Relaxed surfaces of GaCuNi2 (I4/mmm)

Miller indices refer to the conventional cell with roughly a = 3.6 Å, c = 6.8 Å. A slab's termination, or an adsorbate's site, needn't be the most stable one. Unless it was free, the lattice is the bulk crystal's, which may come from another functional.

A (112) slab (4 Cu, 4 Ga and 8 Ni atoms), relaxed in RPBE:
16
Lattice="4.3022 0 0 0 5.3768 0 0 0 20.4366" pbc="T T F"
Cu 1.74 0 6.96
Ga 1.718 2.688 6.965
Ni 3.887 1.345 7.186
Ni 3.887 4.032 7.186
Ni 2.15 1.341 9.107
Ni 2.15 4.036 9.107
Ga 0.038 0 9.233
Cu 0.017 2.688 9.235
Cu 2.605 0 11.202
Ga 2.585 2.688 11.204
Ni 0.472 1.347 11.33
Ni 0.472 4.029 11.33
Ni 3.037 1.343 13.25
Ni 3.037 4.033 13.25
Ga 0.905 0 13.471
Cu 0.882 2.688 13.476
